Relaxed crystal structures

Na2AgF6 (P42/mnm), relaxed in r2SCAN:
{"group": "P4_2/mnm", "cell": {"a": 5.108, "c": 9.914}, "sites": [["Ag", "2a", 0, 0, 0], ["Na", "4e", 0, 0, 0.3383], ["F", "4f", 0.2879, 0.2879, 0], ["F", "8j", 0.3199, 0.3199, 0.3561]]}

NaAg2F6 (P1), relaxed in r2SCAN:
{"group": "P1", "cell": {"a": 5.841, "b": 5.929, "c": 6.088, "alpha": 57.11, "beta": 56.24, "gamma": 57.76}, "sites": [["Ag", "1a", 0, 0, 0], ["Ag", "1a", 0.5035, 0.5052, 0.4965], ["Na", "1a", 0.2162, 0.2059, 0.2089], ["F", "1a", 0.7524, 0.1876, 0.3489], ["F", "1a", 0.2685, 0.8422, 0.6202], ["F", "1a", 0.3112, 0.7832, 0.1554], ["F", "1a", 0.6659, 0.231, 0.8689], ["F", "1a", 0.1712, 0.329, 0.7768], ["F", "1a", 0.8618, 0.6467, 0.2365]]}

Na2HgF6 (P-31m), relaxed in r2SCAN:
{"group": "P-31m", "cell": {"a": 5.585, "c": 4.709}, "sites": [["Hg", "1a", 0, 0, 0], ["Na", "2d", "1/3", "2/3", 0.5], ["F", "6k", 0.3097, 0, 0.2445]]}

NaHgF4 (I-4m2), relaxed in r2SCAN:
{"group": "I-4m2", "cell": {"a": 5.797, "c": 5.467}, "sites": [["Hg", "2a", 0, 0, 0], ["Na", "2c", 0, 0.5, 0.25], ["F", "8g", 0.2485, 0.2485, 0]]}

Na2HgF6 (Fm-3m), relaxed in r2SCAN:
{"group": "Fm-3m", "cell": {"a": 8.044}, "sites": [["Hg", "4a", 0, 0, 0], ["Na", "8c", 0.25, 0.25, 0.25], ["F", "24e", 0.2555, 0, 0]]}

NaRhF6 (I-4m2), relaxed in r2SCAN:
{"group": "I-4m2", "cell": {"a": 6.128, "c": 6.244}, "sites": [["Rh", "2a", 0, 0, 0], ["Na", "2c", 0, 0.5, 0.25], ["F", "8g", 0.2179, 0.2179, 0], ["F", "4e", 0, 0, 0.2914]]}

NaRuF6 (F-43m), relaxed in r2SCAN:
{"group": "F-43m", "cell": {"a": 7.86}, "sites": [["Na", "4a", 0, 0, 0], ["Ru", "4c", 0.25, 0.25, 0.25], ["F", "24g", 0.0128, 0.25, 0.25]]}

NaHgF6 (I-4), relaxed in r2SCAN:
{"group": "I-4", "cell": {"a": 5.186, "c": 9.215}, "sites": [["Hg", "2a", 0, 0, 0], ["Na", "2c", 0, 0.5, 0.25], ["F", "8g", 0.3216, 0.1861, 0.9937], ["F", "4e", 0, 0, 0.2305]]}

Na2ZnF6 (Fm-3m), relaxed in r2SCAN:
{"group": "Fm-3m", "cell": {"a": 7.608}, "sites": [["Zn", "4a", 0, 0, 0], ["Na", "8c", 0.25, 0.25, 0.25], ["F", "24e", 0.2438, 0, 0]]}

Na2WF6 (I4/mmm), relaxed in r2SCAN:
{"group": "I4/mmm", "cell": {"a": 5.443, "c": 8.577}, "sites": [["W", "2a", 0, 0, 0], ["Na", "4d", 0, 0.5, 0.25], ["F", "8h", 0.2509, 0.2509, 0], ["F", "4e", 0, 0, 0.2353]]}

NaRhF6 (I-4m2), relaxed in HSE06:
{"group": "I-4m2", "cell": {"a": 6.277, "c": 6.396}, "sites": [["Rh", "2a", 0, 0, 0], ["Na", "2c", 0, 0.5, 0.25], ["F", "8g", 0.2109, 0.2109, 0], ["F", "4e", 0, 0, 0.2821]]}

NaHgF4 (I-4m2), relaxed in HSE06:
{"group": "I-4m2", "cell": {"a": 5.955, "c": 5.655}, "sites": [["Hg", "2a", 0, 0, 0], ["Na", "2c", 0, 0.5, 0.25], ["F", "8g", 0.24, 0.24, 0]]}
